Relaxed structures: P-3m1 Sc2C(0001) on F-43m CdSe(110)

11 cells of Sc2C(0001) on 4 of CdSe(110), with [5-4-10] along [1-10]; the film is strained by +3.5% and −2.9% in the plane and +0.3% along its normal. The learned potential PET-MAD placed the film on the substrate, for up to three pairs of terminations. DFT then relaxed up to 6 Å on each side of the interface, with the rest of the substrate held and the rest of the film rigid, and the same atoms of each slab alone.

The interface (33 C, 44 Cd, 66 Sc and 44 Se atoms), relaxed in r2SCAN+rVV10:
187
Lattice="8.6421 0 0 0 12.2218 0 0 0 51.2" pbc="T T F"
Se 2.166 1.693 6.896
Se 6.487 1.693 6.896
Se 2.166 7.804 6.896
Se 6.487 7.804 6.896
Cd 0.005 0.479 7.628
Cd 4.326 0.479 7.628
Cd 0.005 6.59 7.628
Cd 4.326 6.59 7.628
Cd 2.165 3.071 9.12
Cd 6.486 3.071 9.12
Cd 2.165 9.182 9.12
Cd 6.486 9.182 9.12
Se 0.004 4.598 9.29
Se 4.325 4.598 9.29
Se 0.004 10.708 9.29
Se 4.325 10.708 9.29
Cd 0.005 0.041 11.446
Cd 4.326 0.041 11.446
Se 2.165 1.574 11.357
Se 6.486 1.574 11.357
Cd 0.005 6.152 11.446
Cd 4.326 6.152 11.446
Se 2.165 7.685 11.357
Se 6.486 7.685 11.357
Cd 2.16 3.056 13.552
Cd 6.482 3.056 13.552
Se 0 4.583 13.552
Se 4.321 4.583 13.552
Cd 2.16 9.166 13.552
Cd 6.482 9.166 13.552
Se 0 10.694 13.552
Se 4.321 10.694 13.552
Cd 0 0 15.713
Cd 4.321 0 15.713
Se 2.16 1.528 15.713
Se 6.482 1.528 15.713
Cd 0 6.111 15.713
Cd 4.321 6.111 15.713
Se 2.16 7.639 15.713
Se 6.482 7.639 15.713
Cd 2.16 3.056 17.873
Cd 6.482 3.056 17.873
Se 0 4.583 17.873
Se 4.321 4.583 17.873
Cd 2.16 9.166 17.873
Cd 6.482 9.166 17.873
Se 0 10.694 17.873
Se 4.321 10.694 17.873
Cd 0 0 20.034
Cd 4.321 0 20.034
Se 2.16 1.528 20.034
Se 6.482 1.528 20.034
Cd 0 6.111 20.034
Cd 4.321 6.111 20.034
Se 2.16 7.639 20.034
Se 6.482 7.639 20.034
Cd 2.16 3.056 22.194
Cd 6.482 3.056 22.194
Se 0 4.583 22.194
Se 4.321 4.583 22.194
Cd 2.16 9.166 22.194
Cd 6.482 9.166 22.194
Se 0 10.694 22.194
Se 4.321 10.694 22.194
Cd 4.364 0.101 24.272
Cd 0.004 6.203 24.257
Cd 4.257 6.196 24.275
Se 2.107 1.476 24.374
Se 6.54 1.582 24.401
Se 6.445 7.645 24.352
Se 2.143 7.745 24.439
Cd 8.592 12.142 24.395
Se 4.223 4.469 26.244
Se 8.566 4.755 26.419
Se 4.554 10.753 26.373
Cd 1.961 3.085 26.455
Se 8.622 10.603 26.541
Cd 6.483 3.134 26.562
Cd 2.319 9.357 26.567
Cd 6.516 8.904 26.66
Cd 4.022 5.261 28.718
Cd 0.712 5.978 28.675
Cd 7.249 11.326 28.741
Cd 4.017 11.928 28.726
Se 6.543 7.508 29
Se 6.34 2.27 29.092
Se 1.69 2.637 29.106
Se 2.926 8.665 29.09
Sc 4.432 7.05 31.027
Sc 2.882 1.412 31.129
Sc 8.357 2.535 31.052
Sc 5.227 3.668 31.147
Sc 2.099 4.723 31.054
Sc 7.559 5.961 31.088
Sc 1.316 8.042 31.099
Sc 6.794 9.25 31.115
Sc 6.002 0.338 31.155
Sc 3.637 10.32 31.151
Sc 0.512 11.432 31.172
C 0.224 4.395 32.221
C 1.02 1.052 32.281
C 3.391 3.278 32.299
C 5.744 5.534 32.26
C 2.607 6.627 32.274
C 8.087 7.744 32.289
C 4.962 8.86 32.278
C 1.794 9.957 32.301
C 6.537 2.184 32.376
C 7.344 11.078 32.374
C 4.188 12.185 32.387
Sc 1.529 2.923 33.527
Sc 7.057 4.047 33.529
Sc 3.897 5.163 33.525
Sc 0.764 6.229 33.518
Sc 6.244 7.372 33.537
Sc 3.117 8.46 33.547
Sc 7.837 0.71 33.574
Sc 4.687 1.816 33.586
Sc 8.614 9.571 33.564
Sc 5.476 10.696 33.573
Sc 2.331 11.805 33.58
Sc 1.165 1.063 36.566
Sc 6.665 2.174 36.566
Sc 3.522 3.285 36.566
Sc 0.38 4.396 36.566
Sc 5.879 5.507 36.566
Sc 2.737 6.619 36.566
Sc 8.236 7.73 36.566
Sc 5.094 8.841 36.566
Sc 1.951 9.952 36.566
Sc 7.45 11.063 36.566
Sc 4.308 12.174 36.566
C 7.967 0.687 37.799
C 4.824 1.798 37.799
C 1.682 2.909 37.799
C 7.181 4.02 37.799
C 4.039 5.131 37.799
C 0.896 6.242 37.799
C 6.396 7.354 37.799
C 3.253 8.465 37.799
C 0.111 9.576 37.799
C 5.61 10.687 37.799
C 2.467 11.798 37.799
Sc 6.127 0.315 39.034
Sc 2.985 1.426 39.034
Sc 8.484 2.537 39.034
Sc 5.342 3.648 39.034
Sc 2.199 4.76 39.034
Sc 7.699 5.871 39.034
Sc 4.556 6.982 39.034
Sc 1.413 8.093 39.034
Sc 6.913 9.204 39.034
Sc 3.77 10.315 39.034
Sc 0.628 11.426 39.034
Sc 8.391 0.744 41.971
Sc 5.249 1.855 41.971
Sc 2.106 2.966 41.971
Sc 7.606 4.077 41.971
Sc 4.463 5.188 41.971
Sc 1.321 6.299 41.971
Sc 6.82 7.411 41.971
Sc 3.678 8.522 41.971
Sc 0.535 9.633 41.971
Sc 6.035 10.744 41.971
Sc 2.892 11.855 41.971
C 6.554 0.367 43.238
C 3.412 1.478 43.238
C 0.269 2.589 43.238
C 5.769 3.7 43.238
C 2.626 4.811 43.238
C 8.126 5.922 43.238
C 4.983 7.033 43.238
C 1.841 8.144 43.238
C 7.34 9.255 43.238
C 4.198 10.366 43.238
C 1.055 11.477 43.238
Sc 1.566 1.106 44.4
Sc 7.065 2.217 44.4
Sc 3.923 3.329 44.4
Sc 0.78 4.44 44.4
Sc 6.28 5.551 44.4
Sc 3.137 6.662 44.4
Sc 8.637 7.773 44.4
Sc 5.494 8.884 44.4
Sc 2.351 9.995 44.4
Sc 7.851 11.106 44.4
Sc 4.708 12.217 44.4

The strained slab of P-3m1 Sc2C(0001) alone (33 C and 66 Sc atoms), relaxed in r2SCAN+rVV10:
99
Lattice="8.6421 0 0 0 12.2218 0 0 0 26.88" pbc="T T F"
Sc 6.162 0.4 6.813
Sc 3.02 1.511 6.813
Sc 8.519 2.623 6.813
Sc 5.377 3.734 6.813
Sc 2.234 4.845 6.813
Sc 7.734 5.956 6.813
Sc 4.591 7.067 6.813
Sc 1.448 8.178 6.813
Sc 6.948 9.289 6.813
Sc 3.805 10.4 6.813
Sc 0.663 11.511 6.813
C 4.311 0.037 7.896
C 1.169 1.148 7.896
C 6.668 2.259 7.896
C 3.526 3.37 7.896
C 0.383 4.481 7.896
C 5.883 5.592 7.896
C 2.74 6.703 7.896
C 8.24 7.814 7.896
C 5.097 8.925 7.896
C 1.954 10.036 7.896
C 7.454 11.147 7.896
Sc 7.988 0.771 9.232
Sc 4.846 1.882 9.232
Sc 1.703 2.993 9.232
Sc 7.202 4.104 9.232
Sc 4.06 5.215 9.232
Sc 0.917 6.327 9.232
Sc 6.417 7.438 9.232
Sc 3.274 8.549 9.232
Sc 0.131 9.66 9.232
Sc 5.631 10.771 9.232
Sc 2.489 11.882 9.232
Sc 4.606 0.052 12.208
Sc 1.463 1.163 12.208
Sc 6.963 2.274 12.208
Sc 3.82 3.385 12.208
Sc 0.678 4.496 12.208
Sc 6.177 5.607 12.208
Sc 3.035 6.718 12.208
Sc 8.534 7.83 12.208
Sc 5.391 8.941 12.208
Sc 2.249 10.052 12.208
Sc 7.748 11.163 12.208
C 8.265 0.787 13.44
C 5.122 1.898 13.44
C 1.98 3.009 13.44
C 7.479 4.12 13.44
C 4.337 5.231 13.44
C 1.194 6.342 13.44
C 6.694 7.453 13.44
C 3.551 8.565 13.44
C 0.408 9.676 13.44
C 5.908 10.787 13.44
C 2.765 11.898 13.44
Sc 6.425 0.415 14.676
Sc 3.283 1.526 14.676
Sc 0.14 2.637 14.676
Sc 5.639 3.748 14.676
Sc 2.497 4.859 14.676
Sc 7.997 5.97 14.676
Sc 4.854 7.082 14.676
Sc 1.711 8.193 14.676
Sc 7.211 9.304 14.676
Sc 4.068 10.415 14.676
Sc 0.926 11.526 14.676
Sc 0.047 0.844 17.612
Sc 5.547 1.955 17.612
Sc 2.404 3.066 17.612
Sc 7.904 4.177 17.612
Sc 4.761 5.288 17.612
Sc 1.618 6.399 17.612
Sc 7.118 7.51 17.612
Sc 3.975 8.622 17.612
Sc 0.833 9.733 17.612
Sc 6.332 10.844 17.612
Sc 3.19 11.955 17.612
C 6.852 0.467 18.879
C 3.71 1.578 18.879
C 0.567 2.689 18.879
C 6.067 3.8 18.879
C 2.924 4.911 18.879
C 8.424 6.022 18.879
C 5.281 7.133 18.879
C 2.139 8.244 18.879
C 7.638 9.355 18.879
C 4.495 10.466 18.879
C 1.353 11.577 18.879
Sc 5.006 0.095 20.042
Sc 1.864 1.206 20.042
Sc 7.363 2.317 20.042
Sc 4.221 3.428 20.042
Sc 1.078 4.54 20.042
Sc 6.578 5.651 20.042
Sc 3.435 6.762 20.042
Sc 0.292 7.873 20.042
Sc 5.792 8.984 20.042
Sc 2.649 10.095 20.042
Sc 8.149 11.206 20.042
